Relaxed structures from a DFT study of a free-standing (111) film of 2 cation layers cut from monoclinic (P21/c) Hf0.5Zr0.5O2; Hf and Zr in alternate planes, in-plane lattice relaxed, with areas as cut, bare

They can include metastable forms, forms that only their symmetry keeps from distorting, and reference structures, such as a clean host or a free molecule. Many lattices were held, and may come from another functional. Learned potentials proposed many of the starting structures, and made any amorphous part.

A film (4 Hf, 16 O and 4 Zr atoms), relaxed in r2SCAN+rVV10 with the lattice free:
24
Lattice="6.7827 -0.2731 0 -3.1605 6.0142 0 0 0 18.8" pbc="T T F"
O 2.917 1.73 6.982
O -0.474 1.866 6.982
O 1.336 4.703 6.987
O -2.055 4.84 6.986
Zr 4.576 0.665 7.858
Zr 1.185 0.802 7.858
Hf 2.995 3.672 7.886
Hf -0.397 3.808 7.886
O 4.651 2.631 8.693
O 1.26 2.767 8.693
O 3.071 5.625 8.686
O -0.321 5.761 8.686
O 4.577 0.661 10.106
O 1.185 0.797 10.106
O 2.997 3.679 10.114
O -0.394 3.816 10.114
Zr 4.654 2.625 10.942
Zr 1.263 2.761 10.942
Hf 3.072 5.633 10.914
Hf -0.319 5.769 10.914
O 2.919 1.697 11.818
O -0.472 1.834 11.818
O 1.34 4.739 11.813
O -2.052 4.875 11.813
